Relaxed structures: Au(111) on HfO2(111) (baddeleyite structure)

The metal film is strained to fit the substrate, and the learned potential PET-MAD placed it. DFT then relaxed the substrate's upper half and the film's two nearest planes, with the rest of the film rigid.

The strained film alone (80 Au atoms), relaxed in r2SCAN+rVV10:
80
Lattice="-3.1012 6.7019 0 -18.6987 -6.7019 0 0 0 28.4067" pbc="T T F"
Au -18.382 -5.82 15.434
Au -15.419 -5.146 15.442
Au -12.467 -4.468 15.419
Au -17.44 -3.13 15.428
Au -14.472 -2.464 15.425
Au -11.52 -1.794 15.424
Au -19.457 -1.121 15.424
Au -8.569 -1.126 15.423
Au -16.487 -0.45 15.425
Au -5.602 -0.449 15.433
Au -13.546 0.225 15.433
Au -2.637 0.217 15.442
Au -10.573 0.882 15.439
Au -7.624 1.557 15.431
Au -4.665 2.224 15.431
Au -12.607 2.895 15.424
Au -1.702 2.903 15.437
Au -9.646 3.569 15.436
Au -6.684 4.241 15.429
Au -3.722 4.902 15.423
Au -18.774 -4.143 17.805
Au -15.811 -3.475 17.802
Au -12.849 -2.802 17.806
Au -20.789 -2.136 17.803
Au -9.892 -2.133 17.803
Au -17.831 -1.461 17.803
Au -6.934 -1.466 17.801
Au -14.871 -0.795 17.805
Au -3.972 -0.794 17.808
Au -11.912 -0.122 17.805
Au -1.007 -0.128 17.806
Au -19.854 0.548 17.807
Au -8.952 0.55 17.812
Au -16.89 1.22 17.807
Au -5.996 1.215 17.808
Au -13.936 1.887 17.808
Au -3.027 1.888 17.806
Au -10.974 2.56 17.801
Au -8.011 3.229 17.808
Au -5.05 3.894 17.802
Au -17.141 -4.486 20.149
Au -14.181 -3.816 20.149
Au -11.221 -3.146 20.149
Au -19.161 -2.476 20.149
Au -8.261 -2.476 20.149
Au -16.201 -1.805 20.149
Au -5.301 -1.805 20.149
Au -13.241 -1.135 20.149
Au -21.181 -0.465 20.149
Au -10.281 -0.465 20.149
Au -18.221 0.205 20.149
Au -7.322 0.205 20.149
Au -15.262 0.875 20.149
Au -4.362 0.875 20.149
Au -12.302 1.545 20.149
Au -1.402 1.545 20.149
Au -9.342 2.216 20.149
Au -6.382 2.886 20.149
Au -3.422 3.556 20.149
Au -5.442 5.567 20.149
Au -18.44 -5.603 22.516
Au -15.481 -4.933 22.516
Au -12.521 -4.263 22.516
Au -17.501 -2.922 22.516
Au -14.541 -2.252 22.516
Au -11.581 -1.582 22.516
Au -19.521 -0.912 22.516
Au -8.621 -0.912 22.516
Au -16.561 -0.242 22.516
Au -5.661 -0.242 22.516
Au -13.602 0.429 22.516
Au -2.702 0.429 22.516
Au -10.642 1.099 22.516
Au -7.682 1.769 22.516
Au -4.722 2.439 22.516
Au -12.662 3.109 22.516
Au -1.762 3.109 22.516
Au -9.702 3.779 22.516
Au -6.742 4.45 22.516
Au -3.782 5.12 22.516

The substrate's slab alone (36 Hf and 72 O atoms), relaxed in r2SCAN+rVV10:
108
Lattice="-3.1012 6.7019 0 -18.6987 -6.7019 0 0 0 28.4067" pbc="T T F"
O -15.393 -3.162 5.5
O -11.227 3.54 5.5
O -3.96 3.54 5.5
O -19.76 -3.838 5.762
O -12.493 -3.838 5.762
O -17.686 -1.296 5.832
O -10.419 -1.296 5.832
O -8.328 2.864 5.762
O -6.254 5.406 5.832
O -21.153 -0.48 6.024
O -13.886 -0.48 6.024
O -6.62 -0.48 6.024
Hf -15.737 -1.462 6.432
Hf -8.47 -1.462 6.432
Hf -4.305 5.239 6.432
Hf -19.438 -1.871 6.506
Hf -12.171 -1.871 6.506
Hf -8.006 4.831 6.506
Hf -14.374 -4.4 6.684
Hf -10.209 2.302 6.684
Hf -2.942 2.302 6.684
Hf -18.332 -5.134 6.77
Hf -14.167 1.568 6.77
Hf -6.9 1.568 6.77
O -16.07 0.674 7.08
O -8.803 0.674 7.08
O -1.537 0.674 7.08
O -16.282 -5.136 7.152
O -12.116 1.566 7.152
O -4.849 1.566 7.152
O -14.088 -2.614 7.614
O -9.922 4.088 7.614
O -2.656 4.088 7.614
O -18.405 -3.276 7.744
O -11.138 -3.276 7.744
O -6.973 3.426 7.744
O -19.192 -0.916 8.302
O -11.925 -0.916 8.302
O -4.659 -0.916 8.302
O -16.26 -1.581 8.471
O -8.993 -1.581 8.471
O -4.828 5.121 8.471
O -18.268 -5.796 8.705
O -14.103 0.906 8.705
O -6.836 0.906 8.705
O -14.358 -4.863 8.887
O -10.193 1.839 8.887
O -2.926 1.839 8.887
Hf -15.97 0.379 9.336
Hf -8.703 0.379 9.336
Hf -1.436 0.379 9.336
Hf -19.362 0.87 9.251
Hf -12.096 0.87 9.251
Hf -4.829 0.87 9.251
Hf -18.118 -2.291 9.484
Hf -10.852 -2.291 9.484
Hf -6.686 4.411 9.484
Hf -14.723 -2.79 9.625
Hf -10.558 3.911 9.625
Hf -3.291 3.911 9.625
O -16.579 -3.764 9.939
O -12.413 2.938 9.939
O -5.147 2.938 9.939
O -19.975 -2.826 10.133
O -12.709 -2.826 10.133
O -8.543 3.876 10.133
O -17.827 -0.334 10.354
O -10.56 -0.334 10.354
O -3.294 -0.335 10.354
O -14.895 -0.993 10.532
O -7.629 -0.993 10.532
O -3.463 5.709 10.532
O -15.68 1.36 11.089
O -8.413 1.36 11.089
O -1.146 1.36 11.089
O -16.898 -6.005 11.213
O -12.732 0.697 11.213
O -5.466 0.697 11.213
O -14.691 -3.472 11.7
O -17.998 -2.597 11.739
O -10.731 -2.597 11.739
O -10.525 3.23 11.7
O -3.259 3.23 11.7
O -6.566 4.105 11.739
Hf -16.6 -4.226 12.145
Hf -19.899 -3.486 12.067
Hf -12.633 -3.486 12.067
Hf -12.434 2.476 12.145
Hf -5.168 2.476 12.145
Hf -8.467 3.216 12.067
Hf -14.642 -0.042 12.323
Hf -7.376 -0.042 12.323
Hf -3.21 6.659 12.323
Hf -18.338 -0.458 12.393
Hf -11.071 -0.458 12.393
Hf -3.804 -0.458 12.393
O -20.182 -1.44 12.807
O -12.915 -1.44 12.807
O -5.648 -1.44 12.807
O -16.392 -0.623 13.001
O -9.125 -0.623 13.001
O -1.858 -0.623 13.001
O -18.479 -4.779 13.073
O -14.314 1.923 13.073
O -7.047 1.923 13.073
O -15.581 -5.462 13.326
O -11.415 1.24 13.326
O -4.149 1.24 13.326

The strained film alone (80 Au atoms), relaxed in r2SCAN+rVV10:
80
Lattice="-3.1012 6.7019 0 -18.6987 -6.7019 0 0 0 28.4067" pbc="T T F"
Au -18.421 -5.856 15.594
Au -15.462 -5.185 15.594
Au -17.482 -3.175 15.594
Au -14.522 -2.505 15.594
Au -11.562 -1.834 15.594
Au -19.502 -1.164 15.594
Au -8.602 -1.164 15.594
Au -16.543 -0.494 15.594
Au -5.643 -0.494 15.594
Au -13.583 0.176 15.594
Au -2.683 0.176 15.594
Au -10.623 0.846 15.594
Au -7.663 1.516 15.594
Au -15.603 2.187 15.594
Au -4.703 2.187 15.594
Au -12.643 2.857 15.594
Au -1.743 2.857 15.594
Au -9.683 3.527 15.594
Au -6.723 4.197 15.594
Au -3.764 4.867 15.594
Au -18.8 -4.232 17.982
Au -15.84 -3.561 17.982
Au -12.88 -2.891 17.982
Au -9.92 -2.221 17.982
Au -17.86 -1.551 17.982
Au -6.96 -1.551 17.982
Au -14.901 -0.881 17.982
Au -4.001 -0.881 17.982
Au -11.941 -0.21 17.982
Au -1.041 -0.211 17.982
Au -19.881 0.46 17.982
Au -8.981 0.46 17.982
Au -16.921 1.13 17.982
Au -6.021 1.13 17.982
Au -13.961 1.8 17.982
Au -3.061 1.8 17.982
Au -11.001 2.47 17.982
Au -8.041 3.141 17.982
Au -5.081 3.811 17.982
Au -2.122 4.481 17.982
Au -17.15 -4.634 20.321
Au -14.19 -3.964 20.321
Au -11.23 -3.294 20.321
Au -19.171 -2.623 20.321
Au -8.271 -2.623 20.321
Au -16.211 -1.953 20.321
Au -13.251 -1.283 20.321
Au -21.191 -0.613 20.321
Au -10.291 -0.613 20.321
Au -18.231 0.057 20.321
Au -7.331 0.057 20.321
Au -15.271 0.728 20.321
Au -4.371 0.728 20.321
Au -12.311 1.398 20.321
Au -1.411 1.398 20.321
Au -9.351 2.068 20.321
Au -6.392 2.738 20.321
Au -3.432 3.408 20.321
Au -8.412 4.749 20.321
Au -5.452 5.419 20.321
Au -18.45 -5.751 22.689
Au -15.49 -5.081 22.689
Au -12.53 -4.411 22.689
Au -17.51 -3.07 22.689
Au -14.551 -2.4 22.689
Au -11.591 -1.73 22.689
Au -19.531 -1.06 22.689
Au -8.631 -1.06 22.689
Au -16.571 -0.389 22.689
Au -5.671 -0.389 22.689
Au -13.611 0.281 22.689
Au -2.711 0.281 22.689
Au -10.651 0.951 22.689
Au -7.691 1.621 22.689
Au -4.732 2.291 22.689
Au -12.672 2.962 22.689
Au -1.772 2.961 22.689
Au -9.712 3.632 22.689
Au -6.752 4.302 22.689
Au -3.792 4.972 22.689
